Relaxed structures from a DFT study of interstitial N at the Σ3 (111)[1-10] symmetric tilt grain boundary in CsCl-type NiAl

They can include metastable forms and reference structures, such as a clean host or a free molecule. Learned potentials proposed many of the starting structures, and made any amorphous part.

A periodic cell (Al64NNi64), relaxed in r2SCAN with the first 20 atoms held:
129
Lattice="8.0999 0 0 4.05 7.0148 0 0 0 27.1272" pbc="T T T"
Al 1.012 0.585 0
Al 5.062 0.585 0
Al 3.037 4.092 0
Al 7.087 4.092 0
Ni 5.062 2.923 1.181
Ni 9.112 2.923 1.181
Ni 7.087 6.43 1.181
Ni 11.137 6.43 1.181
Al 3.037 1.754 1.759
Al 7.087 1.754 1.759
Al 5.062 5.261 1.759
Al 9.112 5.261 1.759
Al 3.037 1.754 25.368
Al 7.087 1.754 25.368
Al 5.062 5.261 25.368
Al 9.112 5.261 25.368
Ni 5.062 2.923 25.946
Ni 9.112 2.923 25.946
Ni 7.087 6.43 25.946
Ni 11.137 6.43 25.946
Ni 1.011 0.584 2.58
Ni 5.064 0.585 2.579
Ni 3.037 4.092 2.579
Ni 7.088 4.093 2.577
Al 5.065 2.923 3.52
Al 9.115 2.923 3.52
Al 7.09 6.432 3.517
Al 11.14 6.43 3.522
Ni 3.041 1.754 4.28
Ni 7.091 1.752 4.288
Ni 5.068 5.261 4.28
Ni 9.114 5.262 4.28
Al 1.016 0.586 5.107
Al 5.067 0.586 5.107
Al 3.041 4.095 5.107
Al 7.092 4.092 5.102
Ni 5.074 2.924 5.968
Ni 9.112 2.923 5.968
Ni 7.093 6.431 5.959
Ni 11.142 6.438 5.975
Al 3.043 1.759 6.756
Al 7.093 1.753 6.789
Al 5.066 5.263 6.764
Al 9.119 5.263 6.764
Ni 1.024 0.585 7.578
Ni 5.061 0.585 7.579
Ni 3.042 4.102 7.581
Ni 7.092 4.092 7.564
Al 5.073 2.922 8.436
Al 9.113 2.921 8.436
Al 7.093 6.423 8.426
Al 11.143 6.443 8.447
Ni 3.044 1.738 9.216
Ni 5.067 5.263 9.242
Ni 9.12 5.262 9.241
Ni 7.093 1.762 9.32
Al 1.023 0.588 10.027
Al 5.065 0.587 10.028
Al 3.045 4.095 10.021
Al 7.094 4.087 10.014
Ni 7.096 6.396 10.949
Ni 5.059 2.925 10.957
Ni 9.133 2.925 10.958
Ni 11.147 6.464 10.993
Al 3.047 1.732 11.724
Al 5.032 5.267 11.753
Al 9.16 5.267 11.752
Al 7.096 1.763 11.864
Ni 7.097 4.259 12.349
Ni 1.052 0.558 12.369
Ni 5.042 0.557 12.369
Ni 3.047 4.058 12.375
Al 5.025 2.826 13.563
N 7.093 2.8 13.564
Al 9.166 2.829 13.563
Al 11.145 6.38 13.563
Al 7.097 6.501 13.563
Ni 1.052 0.558 14.758
Ni 5.042 0.557 14.758
Ni 3.047 4.058 14.752
Ni 7.097 4.259 14.778
Al 7.096 1.763 15.263
Al 3.047 1.732 15.403
Al 5.032 5.267 15.374
Al 9.16 5.267 15.376
Ni 11.147 6.464 16.134
Ni 5.059 2.925 16.17
Ni 9.133 2.925 16.169
Ni 7.096 6.396 16.178
Al 1.023 0.588 17.1
Al 5.065 0.587 17.099
Al 3.045 4.095 17.106
Al 7.094 4.087 17.113
Ni 7.093 1.762 17.807
Ni 3.044 1.738 17.911
Ni 5.067 5.263 17.886
Ni 9.12 5.262 17.886
Al 5.072 2.922 18.691
Al 9.113 2.921 18.691
Al 7.093 6.423 18.701
Al 11.143 6.443 18.681
Ni 1.024 0.585 19.549
Ni 5.061 0.585 19.549
Ni 3.042 4.102 19.546
Ni 7.092 4.092 19.563
Al 7.093 1.753 20.338
Al 3.043 1.759 20.371
Al 5.066 5.263 20.363
Al 9.119 5.263 20.363
Ni 5.074 2.924 21.159
Ni 9.112 2.924 21.159
Ni 7.093 6.431 21.168
Ni 11.142 6.438 21.152
Al 1.016 0.586 22.02
Al 5.067 0.586 22.02
Al 3.041 4.095 22.02
Al 7.092 4.092 22.025
Ni 3.041 1.755 22.847
Ni 7.091 1.752 22.838
Ni 5.068 5.262 22.846
Ni 9.114 5.262 22.847
Al 5.065 2.923 23.607
Al 9.115 2.923 23.607
Al 7.09 6.432 23.61
Al 11.14 6.43 23.605
Ni 1.011 0.584 24.547
Ni 5.064 0.585 24.547
Ni 3.037 4.092 24.547
Ni 7.088 4.093 24.55

A periodic cell (Al64NNi64), relaxed in r2SCAN with the first 20 atoms held:
129
Lattice="8.0999 0 0 4.05 7.0148 0 0 0 27.1272" pbc="T T T"
Al 1.012 0.585 0
Al 5.062 0.585 0
Al 3.037 4.092 0
Al 7.087 4.092 0
Ni 5.062 2.923 1.181
Ni 9.112 2.923 1.181
Ni 7.087 6.43 1.181
Ni 11.137 6.43 1.181
Al 3.037 1.754 1.759
Al 7.087 1.754 1.759
Al 5.062 5.261 1.759
Al 9.112 5.261 1.759
Al 3.037 1.754 25.368
Al 7.087 1.754 25.368
Al 5.062 5.261 25.368
Al 9.112 5.261 25.368
Ni 5.062 2.923 25.946
Ni 9.112 2.923 25.946
Ni 7.087 6.43 25.946
Ni 11.137 6.43 25.946
Ni 1.012 0.588 2.578
Ni 5.064 0.588 2.578
Ni 3.038 4.097 2.578
Ni 7.088 4.096 2.574
Al 5.064 2.937 3.516
Al 9.116 2.937 3.515
Al 7.091 6.444 3.515
Al 11.14 6.444 3.519
Ni 3.042 1.772 4.279
Ni 7.091 1.775 4.275
Ni 5.066 5.281 4.277
Ni 9.117 5.28 4.277
Al 1.014 0.607 5.099
Al 5.071 0.607 5.099
Al 3.042 4.115 5.103
Al 7.092 4.115 5.096
Ni 5.073 2.953 5.957
Ni 9.114 2.954 5.957
Ni 7.094 6.458 5.954
Ni 11.144 6.456 5.971
Al 3.043 1.785 6.747
Al 7.093 1.784 6.768
Al 5.069 5.291 6.76
Al 9.118 5.291 6.759
Ni 1.016 0.616 7.562
Ni 5.07 0.614 7.562
Ni 3.044 4.123 7.578
Ni 7.093 4.127 7.554
Al 5.079 2.963 8.424
Al 9.11 2.963 8.424
Al 7.094 6.472 8.424
Al 11.144 6.473 8.436
Ni 3.045 1.814 9.197
Ni 5.075 5.304 9.233
Ni 9.116 5.305 9.233
Ni 7.096 1.793 9.273
Al 1.013 0.633 10.004
Al 5.08 0.634 10.004
Al 7.097 4.135 10.014
Al 3.046 4.168 10.01
Ni 7.099 6.441 10.939
Ni 5.117 2.964 10.952
Ni 9.083 2.964 10.951
Ni 11.149 6.475 10.988
Al 3.05 2.005 11.61
Al 7.1 1.746 11.825
Al 5.066 5.258 11.761
Al 9.132 5.258 11.761
Ni 1.077 0.582 12.383
Ni 5.026 0.583 12.383
Ni 7.1 4.088 12.377
Ni 3.049 4.186 12.388
N 3.05 0.482 12.572
Al 5.099 2.953 13.572
Al 9.101 2.953 13.572
Al 11.15 6.436 13.574
Al 7.102 6.164 13.786
Ni 3.051 4.011 14.745
Ni 0.991 0.534 14.784
Ni 5.108 0.535 14.785
Ni 7.102 4.01 14.786
Al 3.05 1.698 15.38
Al 7.1 1.698 15.366
Al 5.048 5.21 15.383
Al 9.152 5.211 15.383
Ni 5.077 2.873 16.156
Ni 9.122 2.873 16.156
Ni 7.099 6.395 16.208
Ni 11.15 6.381 16.195
Al 1.022 0.552 17.122
Al 5.072 0.551 17.123
Al 3.047 4.046 17.104
Al 7.097 4.056 17.121
Ni 3.046 1.721 17.897
Ni 7.096 1.726 17.883
Ni 5.068 5.232 17.887
Ni 9.123 5.232 17.887
Al 5.069 2.895 18.696
Al 9.122 2.894 18.696
Al 7.095 6.401 18.714
Al 11.145 6.401 18.704
Ni 1.016 0.563 19.569
Ni 5.07 0.563 19.569
Ni 3.043 4.064 19.555
Ni 7.093 4.062 19.559
Al 3.044 1.73 20.369
Al 7.094 1.731 20.367
Al 5.068 5.238 20.367
Al 9.12 5.238 20.366
Ni 5.069 2.901 21.167
Ni 9.12 2.901 21.167
Ni 7.094 6.407 21.171
Ni 11.144 6.41 21.167
Al 1.017 0.568 22.031
Al 5.067 0.568 22.03
Al 3.042 4.076 22.025
Al 7.092 4.075 22.028
Ni 3.042 1.743 22.85
Ni 7.091 1.742 22.85
Ni 5.066 5.247 22.849
Ni 9.117 5.247 22.848
Al 5.066 2.914 23.611
Al 9.115 2.914 23.611
Al 7.09 6.421 23.612
Al 11.14 6.421 23.611
Ni 3.038 4.089 24.549
Ni 1.013 0.582 24.551
Ni 5.062 0.582 24.551
Ni 7.088 4.088 24.551

A periodic cell (Al64NNi64), relaxed in r2SCAN with the first 20 atoms held:
129
Lattice="8.0999 0 0 4.05 7.0148 0 0 0 27.1272" pbc="T T T"
Al 1.012 0.585 0
Al 5.062 0.585 0
Al 3.037 4.092 0
Al 7.087 4.092 0
Ni 5.062 2.923 1.181
Ni 9.112 2.923 1.181
Ni 7.087 6.43 1.181
Ni 11.137 6.43 1.181
Al 3.037 1.754 1.759
Al 7.087 1.754 1.759
Al 5.062 5.261 1.759
Al 9.112 5.261 1.759
Al 3.037 1.754 25.368
Al 7.087 1.754 25.368
Al 5.062 5.261 25.368
Al 9.112 5.261 25.368
Ni 5.062 2.923 25.946
Ni 9.112 2.923 25.946
Ni 7.087 6.43 25.946
Ni 11.137 6.43 25.946
Ni 1.013 0.585 2.575
Ni 5.064 0.587 2.577
Ni 3.04 4.093 2.577
Ni 7.091 4.095 2.58
Al 5.07 2.928 3.517
Al 9.119 2.922 3.516
Al 7.09 6.436 3.516
Al 11.146 6.435 3.514
Ni 3.047 1.759 4.277
Ni 7.098 1.756 4.285
Ni 5.07 5.269 4.285
Ni 9.118 5.265 4.26
Al 1.024 0.591 5.106
Al 5.073 0.592 5.096
Al 3.049 4.098 5.096
Al 7.099 4.099 5.098
Ni 5.084 2.935 5.966
Ni 9.128 2.922 5.957
Ni 7.094 6.444 5.957
Ni 11.154 6.44 5.952
Al 9.125 5.269 6.73
Al 3.06 1.767 6.757
Al 7.107 1.759 6.774
Al 5.077 5.276 6.774
Ni 1.051 0.607 7.595
Ni 5.086 0.583 7.555
Ni 3.048 4.114 7.555
Ni 7.104 4.102 7.557
Al 5.083 2.935 8.405
Al 9.127 2.932 8.423
Al 7.102 6.439 8.423
Al 11.173 6.451 8.43
Ni 3.052 1.762 9.248
Ni 9.134 5.274 9.162
Ni 7.121 1.775 9.284
Ni 5.098 5.279 9.284
Al 1.04 0.601 10.035
Al 5.089 0.556 9.994
Al 3.026 4.129 9.994
Al 7.126 4.114 10.023
Ni 4.866 2.81 10.803
Ni 9.102 2.93 10.947
Ni 7.088 6.417 10.947
Ni 11.22 6.478 10.995
Al 9.251 5.341 11.644
Al 2.96 1.709 11.784
Al 7.043 1.863 11.814
Al 5.135 5.168 11.814
Ni 0.967 0.559 12.394
Ni 5.026 0.562 12.364
N 5.849 3.377 12.351
Ni 3 4.072 12.364
Ni 7.466 4.311 12.494
Al 9.188 2.896 13.598
Al 11.138 6.431 13.57
Al 7.102 6.509 13.598
Al 4.806 2.775 13.746
Ni 1.005 0.581 14.766
Ni 5.053 0.585 14.768
Ni 3.033 4.084 14.768
Ni 7.058 4.075 14.803
Al 9.085 5.245 15.282
Al 7.084 1.736 15.378
Al 5.045 5.267 15.378
Al 2.998 1.731 15.456
Ni 5.066 2.925 16.2
Ni 9.097 2.929 16.178
Ni 7.085 6.414 16.178
Ni 11.105 6.412 16.158
Al 0.997 0.576 17.113
Al 5.049 0.578 17.116
Al 3.025 4.083 17.116
Al 7.075 4.085 17.131
Ni 9.096 5.252 17.843
Ni 7.075 1.747 17.887
Ni 3.035 1.752 17.933
Ni 5.05 5.254 17.887
Al 5.057 2.92 18.717
Al 9.099 2.919 18.701
Al 7.077 6.421 18.701
Al 11.122 6.422 18.693
Ni 0.999 0.577 19.556
Ni 5.048 0.578 19.561
Ni 3.025 4.083 19.561
Ni 7.081 4.088 19.575
Al 3.027 1.748 20.383
Al 7.079 1.748 20.367
Al 5.053 5.257 20.367
Al 9.105 5.257 20.355
Ni 5.057 2.92 21.178
Ni 9.103 2.923 21.168
Ni 7.083 6.422 21.168
Ni 11.127 6.425 21.159
Al 1.006 0.581 22.024
Al 5.058 0.581 22.029
Al 3.032 4.091 22.029
Al 7.083 4.09 22.032
Ni 9.109 5.26 22.846
Ni 3.033 1.752 22.852
Ni 7.084 1.752 22.851
Ni 5.059 5.259 22.851
Al 5.059 2.921 23.613
Al 9.109 2.922 23.611
Al 7.085 6.428 23.611
Al 11.134 6.429 23.608
Ni 1.011 0.584 24.548
Ni 5.061 0.583 24.552
Ni 3.036 4.092 24.552
Ni 7.086 4.092 24.553

A periodic cell (Al64NNi64), relaxed in r2SCAN with the first 20 atoms held:
129
Lattice="8.0999 0 0 4.05 7.0148 0 0 0 27.1272" pbc="T T T"
Al 1.012 0.585 0
Al 5.062 0.585 0
Al 3.037 4.092 0
Al 7.087 4.092 0
Ni 5.062 2.923 1.181
Ni 9.112 2.923 1.181
Ni 7.087 6.43 1.181
Ni 11.137 6.43 1.181
Al 3.037 1.754 1.759
Al 7.087 1.754 1.759
Al 5.062 5.261 1.759
Al 9.112 5.261 1.759
Al 3.037 1.754 25.368
Al 7.087 1.754 25.368
Al 5.062 5.261 25.368
Al 9.112 5.261 25.368
Ni 5.062 2.923 25.946
Ni 9.112 2.923 25.946
Ni 7.087 6.43 25.946
Ni 11.137 6.43 25.946
Ni 1.01 0.583 2.577
Ni 5.061 0.584 2.578
Ni 3.035 4.092 2.578
Ni 7.083 4.09 2.578
Al 5.054 2.919 3.517
Al 9.109 2.923 3.518
Al 7.086 6.428 3.518
Al 11.13 6.427 3.521
Ni 3.032 1.751 4.285
Ni 7.077 1.754 4.266
Ni 5.057 5.253 4.266
Ni 9.107 5.259 4.284
Al 1.001 0.578 5.09
Al 5.055 0.579 5.109
Al 3.028 4.089 5.109
Al 7.079 4.088 5.106
Ni 5.048 2.915 5.956
Ni 9.102 2.916 5.96
Ni 7.076 6.425 5.96
Ni 11.127 6.425 5.97
Al 3.023 1.746 6.763
Al 7.067 1.749 6.752
Al 5.048 5.246 6.752
Al 9.095 5.252 6.762
Ni 0.989 0.571 7.541
Ni 5.041 0.581 7.596
Ni 3.023 4.075 7.596
Ni 7.063 4.078 7.582
Al 5.041 2.911 8.446
Al 9.083 2.931 8.419
Al 7.079 6.401 8.419
Al 11.089 6.403 8.407
Ni 3.038 1.755 9.218
Ni 7.056 1.767 9.226
Ni 5.058 5.228 9.226
Ni 9.116 5.263 9.254
Al 0.831 0.48 9.903
Al 7.104 4.102 10.05
Al 5.082 0.596 10.061
Al 3.057 4.104 10.061
N 2.153 1.244 10.882
Ni 5.099 2.944 11.006
Ni 9.137 2.923 11.049
Ni 11.134 6.429 10.986
Ni 7.1 6.452 11.049
Al 7.095 1.772 11.792
Al 5.082 5.259 11.792
Al 9.127 5.27 11.788
Al 3.23 1.866 12.217
Ni 1.047 0.605 12.381
Ni 5.152 0.567 12.418
Ni 7.123 4.113 12.395
Ni 3.066 4.179 12.418
Al 5.209 3.008 13.63
Al 9.117 2.993 13.626
Al 7.15 6.4 13.626
Al 11.209 6.472 13.588
Ni 1.075 0.621 14.747
Ni 5.117 0.636 14.769
Ni 3.11 4.113 14.769
Ni 7.155 4.131 14.791
Al 3.09 1.784 15.353
Al 7.148 1.781 15.374
Al 5.116 5.301 15.374
Al 9.187 5.304 15.355
Ni 5.117 2.955 16.184
Ni 9.17 2.959 16.176
Ni 7.148 6.462 16.176
Ni 11.194 6.463 16.174
Al 1.059 0.612 17.102
Al 5.111 0.612 17.113
Al 3.086 4.121 17.113
Al 7.134 4.119 17.124
Ni 3.079 1.778 17.877
Ni 7.129 1.779 17.888
Ni 5.105 5.285 17.888
Ni 9.155 5.286 17.875
Al 5.099 2.945 18.703
Al 9.152 2.946 18.699
Al 7.127 6.454 18.699
Al 11.176 6.453 18.697
Ni 1.045 0.604 19.555
Ni 5.095 0.603 19.56
Ni 3.069 4.111 19.56
Ni 7.119 4.111 19.564
Al 3.068 1.772 20.363
Al 7.118 1.771 20.366
Al 5.093 5.28 20.366
Al 9.143 5.279 20.361
Ni 5.091 2.94 21.168
Ni 9.142 2.941 21.164
Ni 7.118 6.448 21.164
Ni 11.165 6.447 21.165
Al 1.036 0.598 22.024
Al 5.085 0.598 22.026
Al 3.06 4.105 22.026
Al 7.111 4.106 22.028
Ni 3.057 1.765 22.847
Ni 7.107 1.765 22.847
Ni 5.081 5.273 22.847
Ni 9.132 5.273 22.847
Al 5.076 2.931 23.61
Al 9.126 2.931 23.61
Al 7.101 6.438 23.61
Al 11.151 6.438 23.61
Ni 1.016 0.587 24.55
Ni 5.066 0.587 24.551
Ni 3.041 4.095 24.55
Ni 7.091 4.094 24.551

A periodic cell (Al64NNi64), relaxed in r2SCAN with the first 20 atoms held:
129
Lattice="8.0999 0 0 4.05 7.0148 0 0 0 27.1272" pbc="T T T"
Al 1.012 0.585 0
Al 5.062 0.585 0
Al 3.037 4.092 0
Al 7.087 4.092 0
Ni 5.062 2.923 1.181
Ni 9.112 2.923 1.181
Ni 7.087 6.43 1.181
Ni 11.137 6.43 1.181
Al 3.037 1.754 1.759
Al 7.087 1.754 1.759
Al 5.062 5.261 1.759
Al 9.112 5.261 1.759
Al 3.037 1.754 25.368
Al 7.087 1.754 25.368
Al 5.062 5.261 25.368
Al 9.112 5.261 25.368
Ni 5.062 2.923 25.946
Ni 9.112 2.923 25.946
Ni 7.087 6.43 25.946
Ni 11.137 6.43 25.946
Ni 1.012 0.589 2.58
Ni 5.062 0.589 2.58
Ni 3.038 4.098 2.576
Ni 7.088 4.094 2.57
Al 5.064 2.94 3.516
Al 9.117 2.94 3.516
Al 7.09 6.444 3.522
Al 11.141 6.434 3.522
Ni 7.091 1.759 4.235
Ni 3.042 1.786 4.267
Ni 5.07 5.28 4.285
Ni 9.113 5.28 4.286
Al 1.028 0.602 5.098
Al 5.056 0.603 5.098
Al 3.042 4.121 5.115
Al 7.092 4.105 5.088
Ni 5.053 2.956 5.959
Ni 9.133 2.956 5.958
Ni 7.093 6.419 5.985
Ni 11.143 6.46 5.983
Al 7.092 1.776 6.653
Al 3.043 1.777 6.762
Al 5.069 5.285 6.773
Al 9.115 5.285 6.772
Ni 1.045 0.6 7.565
Ni 5.041 0.6 7.567
Ni 7.093 4.1 7.567
Ni 3.042 4.154 7.617
Al 5.003 2.957 8.426
Al 9.181 2.957 8.427
Al 7.092 6.433 8.442
Al 11.143 6.446 8.448
Ni 7.091 2.038 8.956
Ni 3.043 1.739 9.289
Ni 5.1 5.241 9.264
Ni 9.086 5.242 9.26
N 7.094 0.535 10.03
Al 0.972 0.58 10.052
Al 5.116 0.579 10.053
Al 3.044 4.066 10.084
Al 7.095 4.108 10.066
Ni 5.036 2.909 11.016
Ni 9.157 2.907 11.018
Ni 7.096 6.408 10.976
Ni 11.15 6.192 11.319
Al 7.096 1.664 11.699
Al 3.048 1.727 11.839
Al 5.127 5.196 11.882
Al 9.069 5.196 11.877
Ni 1.062 0.55 12.421
Ni 5.032 0.549 12.422
Ni 7.098 3.96 12.399
Ni 3.047 4.034 12.464
Al 5.074 2.855 13.601
Al 9.118 2.855 13.6
Al 7.096 6.386 13.599
Al 11.146 6.393 13.686
Ni 1.02 0.532 14.786
Ni 5.078 0.533 14.787
Ni 3.048 4.037 14.804
Ni 7.099 4.062 14.763
Al 7.098 1.724 15.348
Al 3.048 1.702 15.351
Al 5.072 5.211 15.367
Al 9.124 5.212 15.367
Ni 5.069 2.877 16.188
Ni 9.126 2.878 16.187
Ni 7.097 6.381 16.179
Ni 11.148 6.397 16.198
Al 1.023 0.548 17.123
Al 5.068 0.548 17.123
Al 3.045 4.056 17.131
Al 7.095 4.055 17.11
Ni 3.044 1.718 17.879
Ni 7.094 1.722 17.873
Ni 5.069 5.229 17.887
Ni 9.119 5.229 17.887
Al 5.069 2.892 18.705
Al 9.119 2.892 18.705
Al 7.094 6.399 18.704
Al 11.144 6.403 18.71
Ni 1.019 0.559 19.564
Ni 5.066 0.558 19.565
Ni 3.043 4.068 19.569
Ni 7.092 4.064 19.558
Al 3.043 1.731 20.366
Al 7.093 1.73 20.365
Al 5.069 5.237 20.367
Al 9.117 5.237 20.368
Ni 5.068 2.901 21.168
Ni 9.118 2.901 21.169
Ni 7.093 6.41 21.17
Ni 11.143 6.409 21.172
Al 1.017 0.568 22.029
Al 5.067 0.569 22.029
Al 3.042 4.075 22.03
Al 7.092 4.075 22.026
Ni 7.091 1.74 22.849
Ni 5.067 5.248 22.848
Ni 9.116 5.247 22.849
Ni 3.042 1.74 22.85
Al 5.066 2.914 23.611
Al 9.115 2.913 23.611
Al 7.09 6.421 23.611
Al 11.14 6.42 23.612
Ni 1.012 0.581 24.552
Ni 5.063 0.581 24.551
Ni 3.038 4.089 24.552
Ni 7.087 4.089 24.552

A slab (Al64NNi64), relaxed in r2SCAN with the first 20 atoms held:
129
Lattice="8.0999 0 0 4.05 7.0148 0 0 0 38.69" pbc="T T F"
Al 3.035 1.76 18.097
Al 7.085 1.76 18.097
Al 5.06 5.267 18.097
Al 9.11 5.267 18.097
Ni 5.06 2.929 18.69
Ni 9.11 2.929 18.69
Ni 7.085 6.436 18.69
Ni 11.135 6.436 18.69
Al 1.01 0.59 19.867
Al 5.06 0.59 19.867
Al 3.035 4.098 19.867
Al 7.085 4.098 19.867
Ni 5.06 2.929 21.057
Ni 9.11 2.929 21.057
Ni 7.085 6.436 21.057
Ni 11.135 6.436 21.057
Al 3.035 1.76 21.625
Al 7.085 1.76 21.625
Al 5.06 5.267 21.625
Al 9.11 5.267 21.625
N 7.084 2.863 6.272
Al 5.195 2.822 6.448
Al 8.972 2.822 6.448
Al 11.133 6.352 6.518
Al 7.084 6.542 6.541
Ni 3.033 4.005 7.282
Ni 1.019 0.532 7.401
Ni 5.048 0.532 7.401
Ni 7.083 4.325 7.458
Al 7.084 1.752 7.981
Al 3.034 1.727 8.075
Al 5.006 5.241 8.07
Al 9.161 5.241 8.07
Ni 5.032 2.896 8.925
Ni 9.135 2.896 8.925
Ni 7.084 6.4 8.984
Ni 11.134 6.447 8.96
Al 1.008 0.579 9.795
Al 5.059 0.579 9.794
Al 3.034 4.084 9.761
Al 7.084 4.081 9.815
Ni 7.084 1.765 10.541
Ni 3.034 1.729 10.594
Ni 5.05 5.256 10.597
Ni 9.118 5.256 10.598
Al 5.056 2.922 11.415
Al 9.112 2.922 11.415
Al 7.084 6.418 11.44
Al 11.134 6.438 11.426
Ni 1.015 0.594 12.268
Ni 5.053 0.594 12.268
Ni 3.034 4.103 12.258
Ni 7.084 4.086 12.277
Al 3.034 1.762 13.088
Al 7.084 1.755 13.068
Al 5.058 5.262 13.086
Al 9.111 5.262 13.086
Ni 5.062 2.923 13.886
Ni 9.106 2.923 13.886
Ni 7.084 6.432 13.89
Ni 11.134 6.437 13.887
Al 1.01 0.586 14.75
Al 5.059 0.586 14.75
Al 3.034 4.095 14.744
Al 7.084 4.094 14.75
Ni 3.034 1.757 15.569
Ni 7.084 1.752 15.563
Ni 5.059 5.262 15.574
Ni 9.109 5.262 15.574
Al 5.06 2.924 16.341
Al 9.11 2.924 16.341
Al 7.085 6.436 16.343
Al 11.135 6.434 16.341
Ni 1.01 0.589 17.283
Ni 5.06 0.589 17.283
Ni 3.035 4.096 17.28
Ni 7.085 4.098 17.277
Ni 1.01 0.59 22.46
Ni 5.06 0.59 22.46
Ni 3.035 4.097 22.461
Ni 7.085 4.097 22.462
Al 5.06 2.926 23.397
Al 9.11 2.926 23.397
Al 7.085 6.433 23.398
Al 11.135 6.434 23.397
Ni 3.035 1.756 24.157
Ni 7.085 1.756 24.157
Ni 5.06 5.264 24.157
Ni 9.11 5.264 24.157
Al 1.01 0.586 24.991
Al 5.06 0.586 24.991
Al 3.035 4.094 24.991
Al 7.085 4.094 24.991
Ni 5.06 2.925 25.846
Ni 9.11 2.925 25.846
Ni 7.085 6.433 25.846
Ni 11.135 6.433 25.845
Al 3.035 1.755 26.654
Al 7.085 1.755 26.654
Al 5.06 5.262 26.654
Al 9.11 5.262 26.654
Ni 1.01 0.585 27.468
Ni 5.06 0.585 27.468
Ni 3.035 4.093 27.468
Ni 7.085 4.093 27.468
Al 5.06 2.924 28.331
Al 9.11 2.924 28.331
Al 7.085 6.432 28.331
Al 11.135 6.432 28.331
Ni 3.035 1.754 29.137
Ni 7.085 1.754 29.137
Ni 5.06 5.262 29.137
Ni 9.11 5.262 29.137
Al 1.01 0.586 29.917
Al 5.06 0.586 29.917
Al 3.035 4.093 29.917
Al 7.085 4.093 29.917
Ni 5.06 2.923 30.859
Ni 9.11 2.923 30.859
Ni 7.085 6.43 30.858
Ni 11.135 6.43 30.858
Al 3.035 1.754 31.674
Al 7.085 1.754 31.674
Al 5.06 5.261 31.674
Al 9.11 5.261 31.674
Ni 1.01 0.585 32.184
Ni 5.06 0.585 32.184
Ni 3.035 4.092 32.184
Ni 7.085 4.092 32.184

A slab (Al64NNi64), relaxed in r2SCAN with the first 20 atoms held:
129
Lattice="8.0999 0 0 4.05 7.0148 0 0 0 38.69" pbc="T T F"
Al 3.035 1.76 18.097
Al 7.085 1.76 18.097
Al 5.06 5.267 18.097
Al 9.11 5.267 18.097
Ni 5.06 2.929 18.69
Ni 9.11 2.929 18.69
Ni 7.085 6.436 18.69
Ni 11.135 6.436 18.69
Al 1.01 0.59 19.867
Al 5.06 0.59 19.867
Al 3.035 4.098 19.867
Al 7.085 4.098 19.867
Ni 5.06 2.929 21.057
Ni 9.11 2.929 21.057
Ni 7.085 6.436 21.057
Ni 11.135 6.436 21.057
Al 3.035 1.76 21.625
Al 7.085 1.76 21.625
Al 5.06 5.267 21.625
Al 9.11 5.267 21.625
N 1.005 0.586 5.799
Al 6.712 6.646 6.35
Al 11.498 6.646 6.35
Al 9.106 2.496 6.352
Al 5.055 2.921 6.505
Ni 5.055 0.566 7.255
Ni 3.016 4.095 7.257
Ni 7.094 4.096 7.257
Ni 1.005 0.58 7.8
Al 9.105 5.258 7.897
Al 3.092 1.788 8.111
Al 7.018 1.788 8.11
Al 5.055 5.187 8.108
Ni 9.105 2.958 8.859
Ni 7.114 6.409 8.856
Ni 11.097 6.409 8.856
Ni 5.055 2.921 9.026
Al 5.056 0.574 9.736
Al 3.022 4.097 9.736
Al 7.09 4.097 9.736
Al 1.007 0.586 9.987
Ni 9.106 5.261 10.476
Ni 3.06 1.771 10.624
Ni 7.053 1.771 10.623
Ni 5.056 5.228 10.622
Al 9.107 2.946 11.399
Al 7.102 6.419 11.398
Al 11.111 6.419 11.398
Al 5.057 2.924 11.454
Ni 1.007 0.586 12.317
Ni 5.057 0.583 12.258
Ni 3.028 4.097 12.257
Ni 7.086 4.097 12.256
Al 3.034 1.757 13.095
Al 7.08 1.757 13.094
Al 5.057 5.26 13.093
Al 9.107 5.263 13.055
Ni 5.057 2.924 13.907
Ni 9.107 2.932 13.875
Ni 7.089 6.428 13.875
Ni 11.126 6.428 13.875
Al 5.058 0.583 14.745
Al 3.029 4.097 14.745
Al 7.086 4.097 14.745
Al 1.008 0.587 14.764
Ni 3.039 1.76 15.577
Ni 7.077 1.76 15.576
Ni 5.058 5.256 15.574
Ni 9.108 5.264 15.56
Al 5.059 2.927 16.347
Al 9.109 2.928 16.339
Al 7.085 6.432 16.339
Al 11.132 6.432 16.338
Ni 1.01 0.59 17.279
Ni 5.059 0.588 17.283
Ni 3.033 4.098 17.283
Ni 7.086 4.098 17.283
Ni 1.01 0.59 22.461
Ni 5.06 0.59 22.46
Ni 3.035 4.097 22.46
Ni 7.085 4.097 22.46
Al 5.06 2.926 23.397
Al 9.11 2.926 23.397
Al 7.085 6.434 23.397
Al 11.135 6.434 23.397
Ni 3.035 1.756 24.157
Ni 7.085 1.756 24.157
Ni 5.06 5.264 24.157
Ni 9.11 5.264 24.156
Al 1.01 0.587 24.991
Al 5.06 0.587 24.991
Al 3.035 4.094 24.991
Al 7.085 4.094 24.991
Ni 5.06 2.925 25.845
Ni 9.11 2.926 25.845
Ni 7.085 6.433 25.845
Ni 11.135 6.433 25.845
Al 3.036 1.755 26.653
Al 7.085 1.755 26.653
Al 5.061 5.262 26.653
Al 9.11 5.262 26.653
Ni 1.01 0.585 27.467
Ni 5.061 0.585 27.468
Ni 3.035 4.093 27.468
Ni 7.085 4.093 27.468
Al 5.061 2.925 28.331
Al 9.111 2.924 28.331
Al 7.086 6.432 28.331
Al 11.136 6.432 28.331
Ni 3.036 1.754 29.137
Ni 7.086 1.754 29.137
Ni 5.061 5.262 29.137
Ni 9.111 5.262 29.137
Al 1.011 0.586 29.916
Al 5.061 0.586 29.917
Al 3.036 4.093 29.917
Al 7.086 4.093 29.917
Ni 5.061 2.923 30.858
Ni 9.111 2.923 30.858
Ni 7.086 6.43 30.858
Ni 11.136 6.43 30.858
Al 3.036 1.754 31.673
Al 7.086 1.754 31.673
Al 5.061 5.261 31.673
Al 9.111 5.261 31.673
Ni 1.011 0.585 32.184
Ni 5.061 0.585 32.184
Ni 3.036 4.092 32.184
Ni 7.086 4.092 32.184
